Relaxed crystal structures

Bi16Sc15NbO48 (P1), relaxed in r2SCAN:
{"group": "P1", "cell": {"a": 11.444, "b": 11.614, "c": 11.706, "alpha": 119.73, "beta": 90.12, "gamma": 59.98}, "sites": [["Bi", "1a", 0.4997, 0.5007, 0.001], ["Bi", "1a", 0.2434, 0.022, 0.2555], ["Bi", "1a", 0.5009, 0.4989, 0.5049], ["Bi", "1a", 0.2353, 0.0113, 0.76], ["Bi", "1a", 0.4948, 0.0007, 0.0024], ["Bi", "1a", 0.2309, 0.4938, 0.2458], ["Bi", "1a", 0.472, 0.0184, 0.5077], ["Bi", "1a", 0.2383, 0.5062, 0.7576], ["Bi", "1a", 0.9857, 0.5137, 0.0066], ["Bi", "1a", 0.7337, 0.0165, 0.2616], ["Bi", "1a", 0.9814, 0.51, 0.5147], ["Bi", "1a", 0.7333, 0.0203, 0.7555], ["Bi", "1a", 0.9828, 0.0108, 0.0062], ["Bi", "1a", 0.7312, 0.5087, 0.2592], ["Bi", "1a", 1.0303, -0.0481, 0.4788], ["Bi", "1a", 0.7382, 0.5047, 0.7577], ["Nb", "1a", 0.3563, 0.7354, 0.3378], ["Sc", "1a", 0.1253, 0.2232, 0.0783], ["Sc", "1a", 0.3807, 0.7208, 0.8279], ["Sc", "1a", 0.122, 0.2263, 0.584], ["Sc", "1a", 0.378, 0.2275, 0.3291], ["Sc", "1a", 0.1289, 0.7274, 0.0792], ["Sc", "1a", 0.3763, 0.2247, 0.8293], ["Sc", "1a", 0.1364, 0.7104, 0.5778], ["Sc", "1a", 0.8725, 0.729, 0.3316], ["Sc", "1a", 0.6261, 0.222, 0.0794], ["Sc", "1a", 0.8752, 0.7279, 0.8351], ["Sc", "1a", 0.6347, 0.2195, 0.582], ["Sc", "1a", 0.8809, 0.2193, 0.3282], ["Sc", "1a", 0.6295, 0.7229, 0.0822], ["Sc", "1a", 0.8806, 0.2153, 0.8189], ["Sc", "1a", 0.625, 0.7295, 0.582], ["O", "1a", 0.2875, 0.1807, 0.4323], ["O", "1a", 0.0351, 0.2195, 0.4186], ["O", "1a", 0.2741, 0.9628, 0.4231], ["O", "1a", 0.2666, 0.1615, 0.179], ["O", "1a", 0.4772, 0.7208, 0.1726], ["O", "1a", 0.0467, 0.966, 0.1715], ["O", "1a", 0.2953, 0.1577, 0.9235], ["O", "1a", 0.0263, 0.229, 0.9218], ["O", "1a", 0.2209, 0.9628, 0.922], ["O", "1a", 0.2686, 0.169, 0.6818], ["O", "1a", 0.4715, 0.7315, 0.6742], ["O", "1a", 0.0404, 0.9548, 0.6703], ["O", "1a", 0.3153, 0.644, 0.4237], ["O", "1a", 0.0337, 0.7287, 0.4193], ["O", "1a", 0.2152, 0.4649, 0.4146], ["O", "1a", 0.2741, 0.6727, 0.1834], ["O", "1a", 0.462, 0.2324, 0.1683], ["O", "1a", 0.0528, 0.4635, 0.1781], ["O", "1a", 0.3002, 0.652, 0.9204], ["O", "1a", 0.0257, 0.7344, 0.9265], ["O", "1a", 0.221, 0.4681, 0.9287], ["O", "1a", 0.2849, 0.644, 0.6696], ["O", "1a", 0.4614, 0.2378, 0.6694], ["O", "1a", 0.0344, 0.4654, 0.6773], ["O", "1a", 0.7814, 0.1723, 0.4224], ["O", "1a", 0.5234, 0.2366, 0.4232], ["O", "1a", 0.7161, 0.9686, 0.4255], ["O", "1a", 0.7731, 0.1603, 0.1752], ["O", "1a", 0.9729, 0.7311, 0.1735], ["O", "1a", 0.5377, 0.9656, 0.1739], ["O", "1a", 0.7979, 0.1535, 0.9276], ["O", "1a", 0.5294, 0.2269, 0.9198], ["O", "1a", 0.7108, 0.9657, 0.9375], ["O", "1a", 0.7327, 0.1872, 0.7161], ["O", "1a", 0.98, 0.7197, 0.6718], ["O", "1a", 0.5395, 0.9683, 0.6693], ["O", "1a", 0.7884, 0.6623, 0.4222], ["O", "1a", 0.5146, 0.7249, 0.4218], ["O", "1a", 0.7249, 0.4658, 0.4246], ["O", "1a", 0.7802, 0.655, 0.1742], ["O", "1a", 0.965, 0.2353, 0.1712], ["O", "1a", 0.5349, 0.4668, 0.1749], ["O", "1a", 0.8002, 0.6567, 0.9305], ["O", "1a", 0.5313, 0.7283, 0.9231], ["O", "1a", 0.7201, 0.4637, 0.9251], ["O", "1a", 0.7696, 0.6661, 0.6791], ["O", "1a", 0.9743, 0.2237, 0.6727], ["O", "1a", 0.556, 0.4624, 0.6769]]}

Bi15Sc16OsO48 (P1), relaxed in r2SCAN:
{"group": "P1", "cell": {"a": 11.439, "b": 11.423, "c": 11.638, "alpha": 119.45, "beta": 89.89, "gamma": 60.03}, "sites": [["Os", "1a", 0.4936, 0.511, 0.0228], ["Bi", "1a", 0.2467, 0.0025, 0.2497], ["Bi", "1a", 0.5029, 0.501, 0.4983], ["Bi", "1a", 0.2485, 0.0035, 0.7547], ["Bi", "1a", 0.4975, 0.0005, -0.0007], ["Bi", "1a", 0.2507, 0.4946, 0.2505], ["Bi", "1a", 0.4951, 0.0016, 0.5004], ["Bi", "1a", 0.256, 0.4928, 0.7449], ["Bi", "1a", 1.0014, 0.4967, 0], ["Bi", "1a", 0.7516, -0.0033, 0.2479], ["Bi", "1a", 1.0003, 0.4964, 0.4985], ["Bi", "1a", 0.7595, -0.0105, 0.741], ["Bi", "1a", 1.0024, -0.0028, -0.0012], ["Bi", "1a", 0.754, 0.4995, 0.2486], ["Bi", "1a", 1.0041, -0.0067, 0.4997], ["Bi", "1a", 0.7502, 0.4976, 0.7414], ["Sc", "1a", 0.3961, 0.7091, 0.3158], ["Sc", "1a", 0.1409, 0.2167, 0.0765], ["Sc", "1a", 0.3961, 0.709, 0.8258], ["Sc", "1a", 0.1403, 0.2165, 0.5764], ["Sc", "1a", 0.3935, 0.2148, 0.3241], ["Sc", "1a", 0.1524, 0.7045, 0.0682], ["Sc", "1a", 0.3956, 0.2231, 0.8279], ["Sc", "1a", 0.1437, 0.7154, 0.5761], ["Sc", "1a", 0.8908, 0.7169, 0.3251], ["Sc", "1a", 0.6423, 0.2197, 0.0679], ["Sc", "1a", 0.8918, 0.7154, 0.8264], ["Sc", "1a", 0.6434, 0.214, 0.5727], ["Sc", "1a", 0.892, 0.2139, 0.3234], ["Sc", "1a", 0.6373, 0.7091, 0.0679], ["Sc", "1a", 0.8822, 0.2216, 0.8271], ["Sc", "1a", 0.64, 0.7189, 0.5752], ["O", "1a", 0.3109, 0.1524, 0.4222], ["O", "1a", 0.0342, 0.2352, 0.4253], ["O", "1a", 0.2337, 0.9561, 0.4151], ["O", "1a", 0.2872, 0.1588, 0.1734], ["O", "1a", 0.4656, 0.7335, 0.1593], ["O", "1a", 0.0684, 0.9503, 0.1677], ["O", "1a", 0.3058, 0.1607, 0.9226], ["O", "1a", 0.0329, 0.229, 0.9231], ["O", "1a", 0.2387, 0.9557, 0.9221], ["O", "1a", 0.2892, 0.1493, 0.6694], ["O", "1a", 0.479, 0.7306, 0.668], ["O", "1a", 0.0619, 0.9577, 0.6692], ["O", "1a", 0.3094, 0.6488, 0.416], ["O", "1a", 0.035, 0.7351, 0.4238], ["O", "1a", 0.2293, 0.4597, 0.4241], ["O", "1a", 0.3008, 0.6253, 0.1594], ["O", "1a", 0.4803, 0.2358, 0.1679], ["O", "1a", 0.0535, 0.4607, 0.1735], ["O", "1a", 0.3383, 0.6207, 0.9164], ["O", "1a", 0.0425, 0.7325, 0.9179], ["O", "1a", 0.2214, 0.4574, 0.9131], ["O", "1a", 0.2877, 0.652, 0.6747], ["O", "1a", 0.4775, 0.2301, 0.6644], ["O", "1a", 0.0612, 0.4609, 0.6698], ["O", "1a", 0.8132, 0.1428, 0.4145], ["O", "1a", 0.5424, 0.2277, 0.4158], ["O", "1a", 0.7286, 0.9579, 0.4167], ["O", "1a", 0.7915, 0.1465, 0.1639], ["O", "1a", 0.9843, 0.7254, 0.1668], ["O", "1a", 0.5587, 0.9552, 0.1647], ["O", "1a", 0.8205, 0.1314, 0.9105], ["O", "1a", 0.5335, 0.2696, 0.9245], ["O", "1a", 0.722, 0.9604, 0.9151], ["O", "1a", 0.7949, 0.1396, 0.6621], ["O", "1a", 0.9733, 0.7365, 0.6716], ["O", "1a", 0.5586, 0.9631, 0.6753], ["O", "1a", 0.81, 0.6549, 0.4263], ["O", "1a", 0.5414, 0.7271, 0.4162], ["O", "1a", 0.729, 0.4574, 0.4216], ["O", "1a", 0.7825, 0.6497, 0.1687], ["O", "1a", 0.9848, 0.226, 0.1729], ["O", "1a", 0.5764, 0.4586, 0.1639], ["O", "1a", 0.8149, 0.6371, 0.9157], ["O", "1a", 0.5466, 0.73, 0.9107], ["O", "1a", 0.6956, 0.4557, 0.9257], ["O", "1a", 0.7885, 0.6444, 0.6704], ["O", "1a", 0.9785, 0.234, 0.6763], ["O", "1a", 0.566, 0.4557, 0.6612]]}

Bi15Sc16NbO48 (P1), relaxed in r2SCAN:
{"group": "P1", "cell": {"a": 11.449, "b": 11.465, "c": 11.636, "alpha": 119.57, "beta": 90.3, "gamma": 59.89}, "sites": [["Nb", "1a", 0.4916, 0.5117, 0.0117], ["Bi", "1a", 0.2486, 0.0026, 0.251], ["Bi", "1a", 0.5018, 0.5023, 0.5], ["Bi", "1a", 0.2504, 0.0008, 0.7533], ["Bi", "1a", 0.4984, 0.0003, 0.0002], ["Bi", "1a", 0.2493, 0.5004, 0.2488], ["Bi", "1a", 0.4956, 0.0019, 0.4991], ["Bi", "1a", 0.2478, 0.4926, 0.7427], ["Bi", "1a", 0.9994, 0.4995, -0.0015], ["Bi", "1a", 0.7494, -0.0016, 0.2473], ["Bi", "1a", 0.9985, 0.503, 0.498], ["Bi", "1a", 0.7541, -0.0029, 0.7443], ["Bi", "1a", 1.0019, 0.0009, -0.0017], ["Bi", "1a", 0.7497, 0.4976, 0.2494], ["Bi", "1a", 1.0036, -0.005, 0.498], ["Bi", "1a", 0.7489, 0.4964, 0.7462], ["Sc", "1a", 0.3936, 0.7119, 0.3198], ["Sc", "1a", 0.1416, 0.2182, 0.0757], ["Sc", "1a", 0.3956, 0.7095, 0.8259], ["Sc", "1a", 0.1413, 0.2166, 0.5754], ["Sc", "1a", 0.3921, 0.218, 0.3243], ["Sc", "1a", 0.1492, 0.7092, 0.0705], ["Sc", "1a", 0.3952, 0.2192, 0.8252], ["Sc", "1a", 0.1445, 0.7154, 0.5746], ["Sc", "1a", 0.8908, 0.7155, 0.3224], ["Sc", "1a", 0.6424, 0.2197, 0.0704], ["Sc", "1a", 0.8903, 0.7181, 0.8251], ["Sc", "1a", 0.643, 0.214, 0.5715], ["Sc", "1a", 0.8939, 0.2129, 0.3225], ["Sc", "1a", 0.6393, 0.7112, 0.0697], ["Sc", "1a", 0.8875, 0.2182, 0.8241], ["Sc", "1a", 0.642, 0.7183, 0.5758], ["O", "1a", 0.3135, 0.1529, 0.4232], ["O", "1a", 0.0409, 0.2298, 0.4198], ["O", "1a", 0.2356, 0.9577, 0.4175], ["O", "1a", 0.2888, 0.1546, 0.1717], ["O", "1a", 0.4761, 0.7246, 0.1611], ["O", "1a", 0.0693, 0.9526, 0.1665], ["O", "1a", 0.3095, 0.1569, 0.9219], ["O", "1a", 0.0376, 0.2268, 0.9199], ["O", "1a", 0.2379, 0.9554, 0.9203], ["O", "1a", 0.2903, 0.1501, 0.6695], ["O", "1a", 0.4823, 0.7286, 0.6691], ["O", "1a", 0.0635, 0.9577, 0.6682], ["O", "1a", 0.3113, 0.6491, 0.4187], ["O", "1a", 0.0384, 0.7324, 0.419], ["O", "1a", 0.2296, 0.4606, 0.4233], ["O", "1a", 0.29, 0.6392, 0.1691], ["O", "1a", 0.4832, 0.231, 0.1666], ["O", "1a", 0.0581, 0.4604, 0.1711], ["O", "1a", 0.3422, 0.623, 0.9229], ["O", "1a", 0.0463, 0.7303, 0.9144], ["O", "1a", 0.2259, 0.4574, 0.9126], ["O", "1a", 0.2898, 0.6508, 0.673], ["O", "1a", 0.4808, 0.2254, 0.6621], ["O", "1a", 0.0663, 0.4604, 0.6717], ["O", "1a", 0.8142, 0.1442, 0.415], ["O", "1a", 0.5422, 0.2295, 0.4163], ["O", "1a", 0.7296, 0.957, 0.4138], ["O", "1a", 0.7929, 0.148, 0.1645], ["O", "1a", 0.9822, 0.7265, 0.164], ["O", "1a", 0.5598, 0.9562, 0.1679], ["O", "1a", 0.8189, 0.1386, 0.9136], ["O", "1a", 0.5359, 0.2656, 0.922], ["O", "1a", 0.7247, 0.962, 0.915], ["O", "1a", 0.7957, 0.1401, 0.6611], ["O", "1a", 0.9768, 0.7342, 0.6685], ["O", "1a", 0.5603, 0.9617, 0.6753], ["O", "1a", 0.8124, 0.6529, 0.4239], ["O", "1a", 0.542, 0.7253, 0.4172], ["O", "1a", 0.7328, 0.4564, 0.4197], ["O", "1a", 0.7875, 0.6464, 0.166], ["O", "1a", 0.9847, 0.2272, 0.1703], ["O", "1a", 0.5704, 0.4586, 0.1649], ["O", "1a", 0.8149, 0.6445, 0.918], ["O", "1a", 0.544, 0.7319, 0.9146], ["O", "1a", 0.7121, 0.4559, 0.9139], ["O", "1a", 0.7929, 0.6467, 0.6687], ["O", "1a", 0.9801, 0.232, 0.6715], ["O", "1a", 0.5666, 0.4556, 0.6647]]}

Bi15Sc16TcO48 (R3), relaxed in r2SCAN:
{"group": "R3", "cell": {"a": 11.443, "c": 28.7}, "sites": [["Bi", "3a", 0, 0, 0], ["Bi", "3a", 0, 0, 0.2486], ["Bi", "3a", 0, 0, 0.4982], ["Bi", "9b", 0.0019, 0.5007, 0.7486], ["Bi", "9b", 0.1653, 0.8286, 0.5819], ["Bi", "9b", 0.1652, 0.8302, 0.3303], ["Bi", "9b", 0.1664, 0.337, 0.8322], ["Sc", "3a", 0, 0, 0.1075], ["Sc", "3a", 0, 0, 0.3573], ["Sc", "3a", 0, 0, 0.6065], ["Sc", "3a", 0, 0, 0.8533], ["Sc", "9b", 0.0007, 0.4993, 0.6074], ["Sc", "9b", 0.0076, 0.5038, 0.3577], ["Sc", "9b", 0.1668, 0.3346, 0.1902], ["Sc", "9b", 0.168, 0.8282, 0.4384], ["Tc", "3a", 0, 0, 0.7569], ["O", "9b", 0.0427, 0.6822, 0.3863], ["O", "9b", 0.0435, 0.37, 0.1382], ["O", "9b", 0.0461, 0.1837, 0.3876], ["O", "9b", 0.0473, 0.6768, 0.8895], ["O", "9b", 0.0475, 0.866, 0.6365], ["O", "9b", 0.0493, 0.3701, 0.6403], ["O", "9b", 0.0513, 0.1798, 0.8873], ["O", "9b", 0.0546, 0.8756, 0.1397], ["O", "9b", 0.1281, 0.6794, 0.1374], ["O", "9b", 0.1291, 0.4515, 0.8901], ["O", "9b", 0.1308, 0.6792, 0.6384], ["O", "9b", 0.1493, 0.1275, 0.8022], ["O", "9b", 0.1524, 0.0343, 0.5542], ["O", "9b", 0.1532, 0.1212, 0.3055], ["O", "9b", 0.1584, 0.0443, 0.0561], ["O", "9b", 0.1584, 0.4812, 0.3892]]}

Bi15Sc16TcO48 (P1), relaxed in r2SCAN:
{"group": "P1", "cell": {"a": 11.481, "b": 11.468, "c": 11.638, "alpha": 119.55, "beta": 90.55, "gamma": 59.75}, "sites": [["Tc", "1a", 0.4832, 0.5015, 0.0153], ["Bi", "1a", 0.2481, 0.0039, 0.2502], ["Bi", "1a", 0.5039, 0.5001, 0.5017], ["Bi", "1a", 0.2552, -0.0055, 0.7531], ["Bi", "1a", 0.4996, -0.0018, 0.0033], ["Bi", "1a", 0.2454, 0.506, 0.2508], ["Bi", "1a", 0.4954, 0.0024, 0.5008], ["Bi", "1a", 0.2522, 0.4919, 0.7469], ["Bi", "1a", 0.9925, 0.5009, -0.0044], ["Bi", "1a", 0.7434, 0.0003, 0.2476], ["Bi", "1a", 1.001, 0.4996, 0.4986], ["Bi", "1a", 0.7616, -0.0107, 0.7396], ["Bi", "1a", 1.0021, 0.004, -0.0012], ["Bi", "1a", 0.7497, 0.4995, 0.2507], ["Bi", "1a", 1.0062, -0.0065, 0.4947], ["Bi", "1a", 0.7531, 0.4976, 0.7482], ["Sc", "1a", 0.3885, 0.7151, 0.3222], ["Sc", "1a", 0.143, 0.2188, 0.0749], ["Sc", "1a", 0.3983, 0.7047, 0.8278], ["Sc", "1a", 0.1425, 0.2166, 0.5745], ["Sc", "1a", 0.3904, 0.2199, 0.3267], ["Sc", "1a", 0.1407, 0.7132, 0.0737], ["Sc", "1a", 0.3922, 0.2183, 0.8254], ["Sc", "1a", 0.148, 0.7126, 0.5749], ["Sc", "1a", 0.8902, 0.7139, 0.3194], ["Sc", "1a", 0.642, 0.2154, 0.0672], ["Sc", "1a", 0.8911, 0.7207, 0.8253], ["Sc", "1a", 0.6453, 0.2118, 0.5715], ["Sc", "1a", 0.8925, 0.2134, 0.3218], ["Sc", "1a", 0.6354, 0.7078, 0.0708], ["Sc", "1a", 0.8943, 0.2125, 0.8192], ["Sc", "1a", 0.6418, 0.7169, 0.5753], ["O", "1a", 0.3103, 0.1554, 0.4238], ["O", "1a", 0.0404, 0.2317, 0.4183], ["O", "1a", 0.2366, 0.9597, 0.4172], ["O", "1a", 0.2895, 0.155, 0.1718], ["O", "1a", 0.4704, 0.7143, 0.1515], ["O", "1a", 0.0685, 0.9542, 0.164], ["O", "1a", 0.3147, 0.1497, 0.9207], ["O", "1a", 0.0439, 0.219, 0.9165], ["O", "1a", 0.2412, 0.951, 0.9213], ["O", "1a", 0.2898, 0.151, 0.6697], ["O", "1a", 0.4851, 0.7257, 0.671], ["O", "1a", 0.0678, 0.9538, 0.6649], ["O", "1a", 0.3135, 0.6474, 0.4219], ["O", "1a", 0.0392, 0.7277, 0.4165], ["O", "1a", 0.2284, 0.4611, 0.4281], ["O", "1a", 0.2585, 0.6657, 0.1947], ["O", "1a", 0.4913, 0.22, 0.1658], ["O", "1a", 0.06, 0.4606, 0.1667], ["O", "1a", 0.3435, 0.613, 0.922], ["O", "1a", 0.0474, 0.7329, 0.9138], ["O", "1a", 0.2197, 0.4585, 0.9167], ["O", "1a", 0.2924, 0.6476, 0.6752], ["O", "1a", 0.4817, 0.2254, 0.6635], ["O", "1a", 0.0623, 0.4629, 0.6708], ["O", "1a", 0.8142, 0.1429, 0.4128], ["O", "1a", 0.5401, 0.2311, 0.4199], ["O", "1a", 0.7295, 0.9558, 0.4122], ["O", "1a", 0.7929, 0.152, 0.1626], ["O", "1a", 0.9719, 0.7299, 0.1607], ["O", "1a", 0.5562, 0.9532, 0.1733], ["O", "1a", 0.8147, 0.1408, 0.9098], ["O", "1a", 0.5263, 0.2695, 0.9246], ["O", "1a", 0.7245, 0.9631, 0.912], ["O", "1a", 0.8001, 0.1361, 0.6579], ["O", "1a", 0.9746, 0.7417, 0.6703], ["O", "1a", 0.5588, 0.9598, 0.6718], ["O", "1a", 0.81, 0.6481, 0.4161], ["O", "1a", 0.5399, 0.7237, 0.4154], ["O", "1a", 0.7323, 0.4565, 0.4211], ["O", "1a", 0.7849, 0.6437, 0.1677], ["O", "1a", 0.9849, 0.2314, 0.1715], ["O", "1a", 0.5538, 0.46, 0.1608], ["O", "1a", 0.8106, 0.6581, 0.9231], ["O", "1a", 0.5453, 0.7262, 0.9154], ["O", "1a", 0.7407, 0.4531, 0.9097], ["O", "1a", 0.7936, 0.6523, 0.6674], ["O", "1a", 0.9838, 0.2263, 0.6647], ["O", "1a", 0.57, 0.4528, 0.6671]]}

Bi15Sc16RhO48 (R3), relaxed in r2SCAN:
{"group": "R3", "cell": {"a": 11.431, "c": 28.74}, "sites": [["Bi", "3a", 0, 0, 0], ["Bi", "3a", 0, 0, 0.2488], ["Bi", "3a", 0, 0, 0.4979], ["Bi", "9b", 0.0016, 0.5006, 0.7485], ["Bi", "9b", 0.164, 0.8281, 0.5818], ["Bi", "9b", 0.1646, 0.337, 0.8318], ["Bi", "9b", 0.1659, 0.8311, 0.3302], ["Sc", "3a", 0, 0, 0.1074], ["Sc", "3a", 0, 0, 0.3575], ["Sc", "3a", 0, 0, 0.606], ["Sc", "3a", 0, 0, 0.8544], ["Sc", "9b", 0.0004, 0.4989, 0.6073], ["Sc", "9b", 0.0075, 0.5042, 0.3575], ["Sc", "9b", 0.1669, 0.8327, 0.1901], ["Sc", "9b", 0.1687, 0.8261, 0.4381], ["Rh", "3a", 0, 0, 0.7559], ["O", "9b", 0.0416, 0.3699, 0.1383], ["O", "9b", 0.0418, 0.6821, 0.3862], ["O", "9b", 0.0465, 0.1839, 0.3878], ["O", "9b", 0.047, 0.6764, 0.8897], ["O", "9b", 0.0468, 0.8656, 0.6362], ["O", "9b", 0.0492, 0.3697, 0.6402], ["O", "9b", 0.0514, 0.1799, 0.8869], ["O", "9b", 0.0558, 0.8767, 0.1396], ["O", "9b", 0.1267, 0.6788, 0.1373], ["O", "9b", 0.1286, 0.4513, 0.89], ["O", "9b", 0.131, 0.679, 0.6382], ["O", "9b", 0.1441, 0.1261, 0.8014], ["O", "9b", 0.1522, 0.0341, 0.5538], ["O", "9b", 0.1535, 0.12, 0.3056], ["O", "9b", 0.1576, 0.4797, 0.3883], ["O", "9b", 0.1586, 0.0447, 0.056]]}

Bi15Sc16RuO48 (R3), relaxed in r2SCAN:
{"group": "R3", "cell": {"a": 11.45, "c": 28.738}, "sites": [["Bi", "3a", 0, 0, 0], ["Bi", "3a", 0, 0, 0.2481], ["Bi", "3a", 0, 0, 0.4978], ["Bi", "9b", 0.0006, 0.5033, 0.9973], ["Bi", "9b", 0.0017, 0.5009, 0.7487], ["Bi", "9b", 0.0025, 0.5038, 0.499], ["Bi", "9b", 0.1655, 0.8296, 0.5819], ["Sc", "3a", 0, 0, 0.1077], ["Sc", "3a", 0, 0, 0.3573], ["Sc", "3a", 0, 0, 0.6057], ["Sc", "3a", 0, 0, 0.8552], ["Sc", "9b", 0.0001, 0.4977, 0.8567], ["Sc", "9b", 0.0001, 0.4989, 0.6075], ["Sc", "9b", 0.0048, 0.5026, 0.3571], ["Sc", "9b", 0.1678, 0.8287, 0.4396], ["Ru", "3a", 0, 0, 0.7486], ["O", "9b", 0.045, 0.3689, 0.1376], ["O", "9b", 0.0455, 0.681, 0.3873], ["O", "9b", 0.0465, 0.6763, 0.8891], ["O", "9b", 0.0472, 0.1833, 0.3876], ["O", "9b", 0.048, 0.3695, 0.6403], ["O", "9b", 0.0482, 0.8676, 0.6366], ["O", "9b", 0.0519, 0.1799, 0.889], ["O", "9b", 0.0515, 0.8723, 0.1392], ["O", "9b", 0.1286, 0.6794, 0.1376], ["O", "9b", 0.1295, 0.6795, 0.6388], ["O", "9b", 0.1306, 0.4519, 0.89], ["O", "9b", 0.1526, 0.0334, 0.5538], ["O", "9b", 0.1529, 0.1217, 0.3055], ["O", "9b", 0.154, 0.1234, 0.8062], ["O", "9b", 0.156, 0.4781, 0.3888], ["O", "9b", 0.1572, 0.0424, 0.0558]]}

Bi15Sc16WO48 (R3), relaxed in r2SCAN:
{"group": "R3", "cell": {"a": 11.441, "c": 28.727}, "sites": [["Bi", "3a", 0, 0, 0], ["Bi", "3a", 0, 0, 0.2483], ["Bi", "3a", 0, 0, 0.4979], ["Bi", "9b", 0.0018, 0.5001, 0.7484], ["Bi", "9b", 0.1645, 0.8285, 0.5818], ["Bi", "9b", 0.1645, 0.8311, 0.33], ["Bi", "9b", 0.1668, 0.3356, 0.8318], ["Sc", "3a", 0, 0, 0.1074], ["Sc", "3a", 0, 0, 0.3573], ["Sc", "3a", 0, 0, 0.606], ["Sc", "3a", 0, 0, 0.8548], ["Sc", "9b", 0.0005, 0.4989, 0.6072], ["Sc", "9b", 0.0071, 0.504, 0.3573], ["Sc", "9b", 0.1659, 0.3341, 0.19], ["Sc", "9b", 0.1677, 0.8269, 0.4385], ["W", "3a", 0, 0, 0.7528], ["O", "9b", 0.0429, 0.37, 0.1379], ["O", "9b", 0.0427, 0.6825, 0.3862], ["O", "9b", 0.0463, 0.1837, 0.3875], ["O", "9b", 0.047, 0.6765, 0.8893], ["O", "9b", 0.0471, 0.8658, 0.6362], ["O", "9b", 0.0493, 0.37, 0.6402], ["O", "9b", 0.0517, 0.1799, 0.8873], ["O", "9b", 0.0548, 0.8756, 0.1395], ["O", "9b", 0.1279, 0.6795, 0.1372], ["O", "9b", 0.1292, 0.4516, 0.8901], ["O", "9b", 0.1305, 0.6791, 0.6382], ["O", "9b", 0.1468, 0.1259, 0.802], ["O", "9b", 0.1523, 0.034, 0.5538], ["O", "9b", 0.1532, 0.1208, 0.3055], ["O", "9b", 0.1584, 0.0446, 0.056], ["O", "9b", 0.1581, 0.4811, 0.3886]]}

Bi16Sc15TaO48 (R3), relaxed in r2SCAN:
{"group": "R3", "cell": {"a": 11.538, "c": 28.573}, "sites": [["Bi", "3a", 0, 0, 0], ["Bi", "3a", 0, 0, 0.2223], ["Bi", "3a", 0, 0, 0.4748], ["Bi", "3a", 0, 0, 0.7228], ["Bi", "9b", 0.0015, 0.5019, 0.9719], ["Bi", "9b", 0.0158, 0.5094, 0.4776], ["Bi", "9b", 0.1614, 0.3403, 0.5568], ["Bi", "9b", 0.166, 0.8258, 0.0574], ["Sc", "3a", 0, 0, 0.3658], ["Sc", "3a", 0, 0, 0.6142], ["Sc", "3a", 0, 0, 0.8719], ["Sc", "9b", 0.0005, 0.5035, 0.8642], ["Sc", "9b", 0.0018, 0.5013, 0.1151], ["Sc", "9b", 0.0037, 0.5014, 0.3666], ["Sc", "9b", 0.0054, 0.5014, 0.6147], ["Ta", "3a", 0, 0, 0.1102], ["O", "9b", 0.01, 0.7167, 0.7498], ["O", "9b", 0.0102, 0.7952, 0.4982], ["O", "9b", 0.0104, 0.7969, 0.0015], ["O", "9b", 0.0121, 0.722, 0.2506], ["O", "9b", 0.0127, 0.2969, 0.5011], ["O", "9b", 0.0137, 0.215, 0.2517], ["O", "9b", 0.0137, 0.2898, 0.0019], ["O", "9b", 0.0162, 0.2188, 0.7524], ["O", "9b", 0.0325, 0.1519, 0.4173], ["O", "9b", 0.0425, 0.8881, 0.667], ["O", "9b", 0.043, 0.1794, 0.9049], ["O", "9b", 0.0426, 0.8917, 0.1644], ["O", "9b", 0.1787, 0.128, 0.832], ["O", "9b", 0.1803, 0.0559, 0.089], ["O", "9b", 0.1811, 0.0523, 0.5832], ["O", "9b", 0.1807, 0.1316, 0.3353]]}

Bi16Sc15MoO48 (R3), relaxed in r2SCAN:
{"group": "R3", "cell": {"a": 11.51, "c": 28.792}, "sites": [["Bi", "3a", 0, 0, 0], ["Bi", "3a", 0, 0, 0.249], ["Bi", "3a", 0, 0, 0.4993], ["Bi", "3a", 0, 0, 0.7501], ["Bi", "9b", 0.0005, 0.5011, 0.2498], ["Bi", "9b", 0.1659, 0.3345, 0.3335], ["Bi", "9b", 0.1669, 0.3352, 0.0828], ["Bi", "9b", 0.1665, 0.8323, 0.8331], ["Sc", "3a", 0, 0, 0.1075], ["Sc", "3a", 0, 0, 0.6071], ["Sc", "3a", 0, 0, 0.8577], ["Sc", "9b", 0.0001, 0.5, 0.1076], ["Sc", "9b", 0.0002, 0.4999, 0.8573], ["Sc", "9b", 0.0007, 0.4999, 0.6075], ["Sc", "9b", 0.166, 0.8323, 0.6908], ["Mo", "3a", 0, 0, 0.3551], ["O", "9b", 0.0488, 0.1811, 0.3893], ["O", "9b", 0.0492, 0.3695, 0.1388], ["O", "9b", 0.0497, 0.8705, 0.6386], ["O", "9b", 0.0498, 0.8705, 0.1389], ["O", "9b", 0.0506, 0.18, 0.8888], ["O", "9b", 0.0509, 0.3705, 0.6385], ["O", "9b", 0.0508, 0.6788, 0.8891], ["O", "9b", 0.0512, 0.68, 0.3888], ["O", "9b", 0.1291, 0.45, 0.3886], ["O", "9b", 0.1288, 0.6791, 0.6389], ["O", "9b", 0.1297, 0.6795, 0.1388], ["O", "9b", 0.1313, 0.4517, 0.8887], ["O", "9b", 0.1539, 0.0372, 0.0553], ["O", "9b", 0.1538, 0.0367, 0.5552], ["O", "9b", 0.1538, 0.1163, 0.8055], ["O", "9b", 0.1553, 0.1148, 0.3065]]}
